Relaxed structures: HfNb3O6

In HfNb3O6, one Hf atom in 4 was replaced by Zr, Lu or Ta. All runs used one cell of 40 atoms, in which the atoms and the lattice relaxed.

HfNb3O6 (R-3), relaxed in SOGGA (VASP):
{"group": "R-3", "cell": {"a": 8.077, "c": 14.43}, "sites": [["Hf", "6c", 0, 0, 0.2258], ["Nb", "18f", 0.0236, 0.8116, 0.4224], ["O", "18f", 0.0248, 0.8183, 0.6726], ["O", "18f", 0.0821, 0.5818, 0.8305]]}

Zr substituting for Hf in HfNb3O6 (R-3), 1 in 4, relaxed in r2SCAN (our DFT code):
{"group": "R3", "cell": {"a": 8.159, "c": 29.108}, "sites": [["Hf", "3a", 0, 0, 0.1122], ["Hf", "3a", 0, 0, 0.3877], ["Hf", "3a", 0, 0, 0.6123], ["Nb", "9b", 0.0208, 0.8111, 0.7887], ["Nb", "9b", 0.0224, 0.8123, 0.2888], ["Nb", "9b", 0.1443, 0.4568, 0.378], ["Nb", "9b", 0.1449, 0.4568, 0.8779], ["O", "9b", 0.0216, 0.8181, 0.6637], ["O", "9b", 0.0225, 0.8184, 0.1637], ["O", "9b", 0.0802, 0.5776, 0.585], ["O", "9b", 0.0817, 0.5767, 0.0847], ["O", "9b", 0.1504, 0.4622, 0.5026], ["O", "9b", 0.152, 0.4623, 0.003], ["O", "9b", 0.17, 0.4151, 0.2486], ["O", "9b", 0.172, 0.4151, 0.7485], ["Zr", "3a", 0, 0, 0.8882]]}

Zr substituting for Hf in HfNb3O6 (R-3), 1 in 4, relaxed in PBEsol (our DFT code):
{"group": "R3", "cell": {"a": 8.114, "c": 28.963}, "sites": [["Hf", "3a", 0, 0, 0.1125], ["Hf", "3a", 0, 0, 0.3874], ["Hf", "3a", 0, 0, 0.6125], ["Nb", "9b", 0.0224, 0.8115, 0.7888], ["Nb", "9b", 0.0239, 0.8124, 0.2889], ["Nb", "9b", 0.1446, 0.4555, 0.3779], ["Nb", "9b", 0.1452, 0.4553, 0.8778], ["O", "9b", 0.0232, 0.8178, 0.6638], ["O", "9b", 0.0241, 0.8182, 0.1639], ["O", "9b", 0.0803, 0.5806, 0.585], ["O", "9b", 0.0815, 0.5793, 0.0847], ["O", "9b", 0.1503, 0.4605, 0.5025], ["O", "9b", 0.1517, 0.4604, 0.0029], ["O", "9b", 0.1672, 0.4149, 0.2486], ["O", "9b", 0.1691, 0.4149, 0.7485], ["Zr", "3a", 0, 0, 0.8878]]}

Zr substituting for Hf in HfNb3O6 (R-3), 1 in 4, relaxed in SOGGA (VASP):
{"group": "R3", "cell": {"a": 8.084, "c": 28.87}, "sites": [["Hf", "3a", 0, 0, 0.1128], ["Hf", "3a", 0, 0, 0.3872], ["Hf", "3a", 0, 0, 0.6128], ["Nb", "9b", 0.0231, 0.8115, 0.7888], ["Nb", "9b", 0.0251, 0.8129, 0.2889], ["Nb", "9b", 0.1446, 0.4549, 0.3779], ["Nb", "9b", 0.1454, 0.4547, 0.8778], ["O", "9b", 0.0241, 0.8182, 0.6637], ["O", "9b", 0.0252, 0.8186, 0.1637], ["O", "9b", 0.0802, 0.5825, 0.585], ["O", "9b", 0.0819, 0.581, 0.0846], ["O", "9b", 0.1499, 0.4592, 0.5025], ["O", "9b", 0.1522, 0.4597, 0.0031], ["O", "9b", 0.1654, 0.4154, 0.2487], ["O", "9b", 0.168, 0.4155, 0.7485], ["Zr", "3a", 0, 0, 0.8878]]}

Zr substituting for Hf in HfNb3O6 (R-3), 1 in 4, relaxed in r2SCAN+D3(BJ) (our DFT code):
{"group": "R3", "cell": {"a": 8.134, "c": 29.005}, "sites": [["Hf", "3a", 0, 0, 0.112], ["Hf", "3a", 0, 0, 0.3879], ["Hf", "3a", 0, 0, 0.6121], ["Nb", "9b", 0.0214, 0.8112, 0.7888], ["Nb", "9b", 0.0231, 0.8124, 0.2888], ["Nb", "9b", 0.1444, 0.4563, 0.3779], ["Nb", "9b", 0.145, 0.4562, 0.8778], ["O", "9b", 0.0226, 0.818, 0.6635], ["O", "9b", 0.0235, 0.8184, 0.1636], ["O", "9b", 0.0805, 0.5791, 0.5852], ["O", "9b", 0.082, 0.578, 0.0849], ["O", "9b", 0.1502, 0.4611, 0.5028], ["O", "9b", 0.1519, 0.4612, 0.0031], ["O", "9b", 0.1689, 0.4154, 0.2484], ["O", "9b", 0.171, 0.4155, 0.7483], ["Zr", "3a", 0, 0, 0.8884]]}

Zr substituting for Hf in HfNb3O6 (R-3), 1 in 4, relaxed in HSE06 (our DFT code):
{"group": "R3", "cell": {"a": 8.14, "c": 29.013}, "sites": [["Hf", "3a", 0, 0, 0.1123], ["Hf", "3a", 0, 0, 0.3877], ["Hf", "3a", 0, 0, 0.6123], ["Nb", "9b", 0.0205, 0.8117, 0.7886], ["Nb", "9b", 0.0216, 0.8124, 0.2886], ["Nb", "9b", 0.1449, 0.4577, 0.3781], ["Nb", "9b", 0.1453, 0.4576, 0.878], ["O", "9b", 0.0206, 0.8178, 0.6638], ["O", "9b", 0.0213, 0.8181, 0.1639], ["O", "9b", 0.0796, 0.5752, 0.5848], ["O", "9b", 0.0803, 0.5744, 0.0847], ["O", "9b", 0.1505, 0.4634, 0.5026], ["O", "9b", 0.1516, 0.4633, 0.0028], ["O", "9b", 0.1715, 0.4137, 0.2486], ["O", "9b", 0.1728, 0.4138, 0.7486], ["Zr", "3a", 0, 0, 0.8881]]}

Lu substituting for Hf in HfNb3O6 (R-3), 1 in 4, spin-polarized, relaxed in r2SCAN (our DFT code):
{"group": "R3", "cell": {"a": 8.203, "c": 28.924}, "sites": [["Hf", "3a", 0, 0, 0.3884], ["Hf", "3a", 0, 0, 0.6116], ["Hf", "3a", 0, 0, 0.8888], ["Lu", "3a", 0, 0, 0.1101], ["Nb", "9b", 0.0211, 0.2105, 0.2885], ["Nb", "9b", 0.024, 0.2126, 0.7889], ["Nb", "9b", 0.1433, 0.6873, 0.8773], ["Nb", "9b", 0.1475, 0.6914, 0.3778], ["O", "9b", 0.0203, 0.2081, 0.1654], ["O", "9b", 0.0241, 0.2043, 0.6627], ["O", "9b", 0.0815, 0.5072, 0.5855], ["O", "9b", 0.0817, 0.5002, 0.0848], ["O", "9b", 0.1523, 0.6871, 0.003], ["O", "9b", 0.1531, 0.6897, 0.5036], ["O", "9b", 0.1624, 0.7607, 0.7477], ["O", "9b", 0.1711, 0.7568, 0.2484]]}

Lu substituting for Hf in HfNb3O6 (R-3), 1 in 4, spin-polarized, relaxed in PBEsol (our DFT code):
{"group": "R3", "cell": {"a": 8.159, "c": 28.775}, "sites": [["Hf", "3a", 0, 0, 0.1115], ["Hf", "3a", 0, 0, 0.3882], ["Hf", "3a", 0, 0, 0.6117], ["Lu", "3a", 0, 0, 0.8895], ["Nb", "9b", 0.0223, 0.8106, 0.7895], ["Nb", "9b", 0.0263, 0.8143, 0.2891], ["Nb", "9b", 0.1442, 0.4548, 0.378], ["Nb", "9b", 0.1454, 0.4532, 0.8777], ["O", "9b", 0.0221, 0.8188, 0.6638], ["O", "9b", 0.0245, 0.8192, 0.1632], ["O", "9b", 0.0687, 0.5754, 0.5856], ["O", "9b", 0.0808, 0.5787, 0.0849], ["O", "9b", 0.1451, 0.4565, 0.5011], ["O", "9b", 0.153, 0.4604, 0.0038], ["O", "9b", 0.1644, 0.4146, 0.2485], ["O", "9b", 0.1712, 0.4145, 0.7478]]}

Lu substituting for Hf in HfNb3O6 (R-3), 1 in 4, spin-polarized, relaxed in SOGGA (VASP):
{"group": "R3", "cell": {"a": 8.131, "c": 28.682}, "sites": [["Hf", "3a", 0, 0, 0.1117], ["Hf", "3a", 0, 0, 0.388], ["Hf", "3a", 0, 0, 0.612], ["Lu", "3a", 0, 0, 0.8895], ["Nb", "9b", 0.0228, 0.8106, 0.7895], ["Nb", "9b", 0.0277, 0.8151, 0.2891], ["Nb", "9b", 0.1443, 0.4544, 0.378], ["Nb", "9b", 0.1457, 0.4528, 0.8777], ["O", "9b", 0.0227, 0.819, 0.6636], ["O", "9b", 0.0256, 0.8197, 0.1631], ["O", "9b", 0.0683, 0.5773, 0.5856], ["O", "9b", 0.0812, 0.5801, 0.0848], ["O", "9b", 0.1445, 0.4552, 0.5011], ["O", "9b", 0.1535, 0.4597, 0.004], ["O", "9b", 0.1626, 0.415, 0.2486], ["O", "9b", 0.1704, 0.415, 0.7478]]}

Lu substituting for Hf in HfNb3O6 (R-3), 1 in 4, spin-polarized, relaxed in r2SCAN+D3(BJ) (our DFT code):
{"group": "R3", "cell": {"a": 8.179, "c": 28.818}, "sites": [["Hf", "3a", 0, 0, 0.3887], ["Hf", "3a", 0, 0, 0.6114], ["Hf", "3a", 0, 0, 0.889], ["Lu", "3a", 0, 0, 0.1099], ["Nb", "9b", 0.0217, 0.211, 0.2886], ["Nb", "9b", 0.0247, 0.2132, 0.789], ["Nb", "9b", 0.1434, 0.6879, 0.8772], ["Nb", "9b", 0.1476, 0.6922, 0.3777], ["O", "9b", 0.0212, 0.2091, 0.1653], ["O", "9b", 0.0252, 0.2054, 0.6626], ["O", "9b", 0.0817, 0.5064, 0.5857], ["O", "9b", 0.082, 0.499, 0.085], ["O", "9b", 0.1522, 0.6879, 0.0031], ["O", "9b", 0.1531, 0.6908, 0.5037], ["O", "9b", 0.1612, 0.7591, 0.7476], ["O", "9b", 0.1704, 0.7557, 0.2482]]}

Ta substituting for Hf in HfNb3O6 (R-3), 1 in 4, spin-polarized, relaxed in r2SCAN (our DFT code):
{"group": "R3", "cell": {"a": 8.132, "c": 29.095}, "sites": [["Hf", "3a", 0, 0, 0.1122], ["Hf", "3a", 0, 0, 0.3876], ["Hf", "3a", 0, 0, 0.6121], ["Nb", "9b", 0.02, 0.8113, 0.2884], ["Nb", "9b", 0.0222, 0.8107, 0.7886], ["Nb", "9b", 0.1443, 0.4587, 0.8779], ["Nb", "9b", 0.1452, 0.4565, 0.3778], ["O", "9b", 0.022, 0.8175, 0.1633], ["O", "9b", 0.0227, 0.817, 0.6639], ["O", "9b", 0.082, 0.5782, 0.0852], ["O", "9b", 0.0822, 0.843, 0.9172], ["O", "9b", 0.1507, 0.4628, 0.0031], ["O", "9b", 0.1568, 0.4666, 0.5044], ["O", "9b", 0.1689, 0.4149, 0.7487], ["O", "9b", 0.1724, 0.4169, 0.2484], ["Ta", "3a", 0, 0, 0.8877]]}

Ta substituting for Hf in HfNb3O6 (R-3), 1 in 4, spin-polarized, relaxed in PBEsol (our DFT code):
{"group": "R3", "cell": {"a": 8.09, "c": 28.943}, "sites": [["Hf", "3a", 0, 0, 0.3876], ["Hf", "3a", 0, 0, 0.6126], ["Hf", "3a", 0, 0, 0.8875], ["Nb", "9b", 0.0205, 0.2094, 0.7889], ["Nb", "9b", 0.0238, 0.2115, 0.289], ["Nb", "9b", 0.1444, 0.6878, 0.3782], ["Nb", "9b", 0.1445, 0.6907, 0.8779], ["O", "9b", 0.0223, 0.2053, 0.6638], ["O", "9b", 0.0253, 0.202, 0.1624], ["O", "9b", 0.0814, 0.4993, 0.5847], ["O", "9b", 0.0832, 0.5036, 0.085], ["O", "9b", 0.1501, 0.691, 0.0027], ["O", "9b", 0.1505, 0.6901, 0.5033], ["O", "9b", 0.1674, 0.7523, 0.2481], ["O", "9b", 0.1737, 0.7475, 0.7493], ["Ta", "3a", 0, 0, 0.1126]]}

Ta substituting for Hf in HfNb3O6 (R-3), 1 in 4, spin-polarized, relaxed in SOGGA (VASP):
{"group": "R3", "cell": {"a": 8.06, "c": 28.856}, "sites": [["Hf", "3a", 0, 0, 0.1128], ["Hf", "3a", 0, 0, 0.387], ["Hf", "3a", 0, 0, 0.6127], ["Nb", "9b", 0.0222, 0.8114, 0.2885], ["Nb", "9b", 0.0245, 0.8111, 0.7887], ["Nb", "9b", 0.1446, 0.4568, 0.8778], ["Nb", "9b", 0.1455, 0.4546, 0.3777], ["O", "9b", 0.0245, 0.8175, 0.1633], ["O", "9b", 0.025, 0.817, 0.6638], ["O", "9b", 0.0793, 0.8384, 0.9175], ["O", "9b", 0.0823, 0.5827, 0.0851], ["O", "9b", 0.1507, 0.4605, 0.0031], ["O", "9b", 0.1561, 0.4633, 0.5042], ["O", "9b", 0.165, 0.4153, 0.7487], ["O", "9b", 0.1686, 0.417, 0.2484], ["Ta", "3a", 0, 0, 0.8873]]}

Ta substituting for Hf in HfNb3O6 (R-3), 1 in 4, spin-polarized, relaxed in r2SCAN+D3(BJ) (our DFT code):
{"group": "R3", "cell": {"a": 8.108, "c": 28.991}, "sites": [["Hf", "3a", 0, 0, 0.112], ["Hf", "3a", 0, 0, 0.3878], ["Hf", "3a", 0, 0, 0.6119], ["Nb", "9b", 0.0206, 0.8113, 0.2884], ["Nb", "9b", 0.0228, 0.8108, 0.7887], ["Nb", "9b", 0.1444, 0.458, 0.8779], ["Nb", "9b", 0.1452, 0.456, 0.3777], ["O", "9b", 0.0231, 0.8174, 0.1631], ["O", "9b", 0.0236, 0.8169, 0.6637], ["O", "9b", 0.081, 0.8419, 0.9175], ["O", "9b", 0.0823, 0.5794, 0.0854], ["O", "9b", 0.1506, 0.4617, 0.0032], ["O", "9b", 0.1567, 0.4655, 0.5046], ["O", "9b", 0.1679, 0.4152, 0.7485], ["O", "9b", 0.1713, 0.4171, 0.2482], ["Ta", "3a", 0, 0, 0.8879]]}

Ta substituting for Hf in HfNb3O6 (R-3), 1 in 4, spin-polarized, relaxed in HSE06 (our DFT code):
{"group": "R3", "cell": {"a": 8.113, "c": 29.008}, "sites": [["Hf", "3a", 0, 0, 0.1123], ["Hf", "3a", 0, 0, 0.3876], ["Hf", "3a", 0, 0, 0.6121], ["Nb", "9b", 0.0194, 0.8118, 0.2883], ["Nb", "9b", 0.0218, 0.8112, 0.7885], ["Nb", "9b", 0.1448, 0.4598, 0.8781], ["Nb", "9b", 0.1457, 0.4574, 0.3779], ["O", "9b", 0.0207, 0.8171, 0.1634], ["O", "9b", 0.0215, 0.8167, 0.664], ["O", "9b", 0.0806, 0.5755, 0.0852], ["O", "9b", 0.0843, 0.8446, 0.917], ["O", "9b", 0.1504, 0.4636, 0.003], ["O", "9b", 0.1566, 0.4674, 0.5043], ["O", "9b", 0.1701, 0.4135, 0.7488], ["O", "9b", 0.1736, 0.4155, 0.2484], ["Ta", "3a", 0, 0, 0.8875]]}
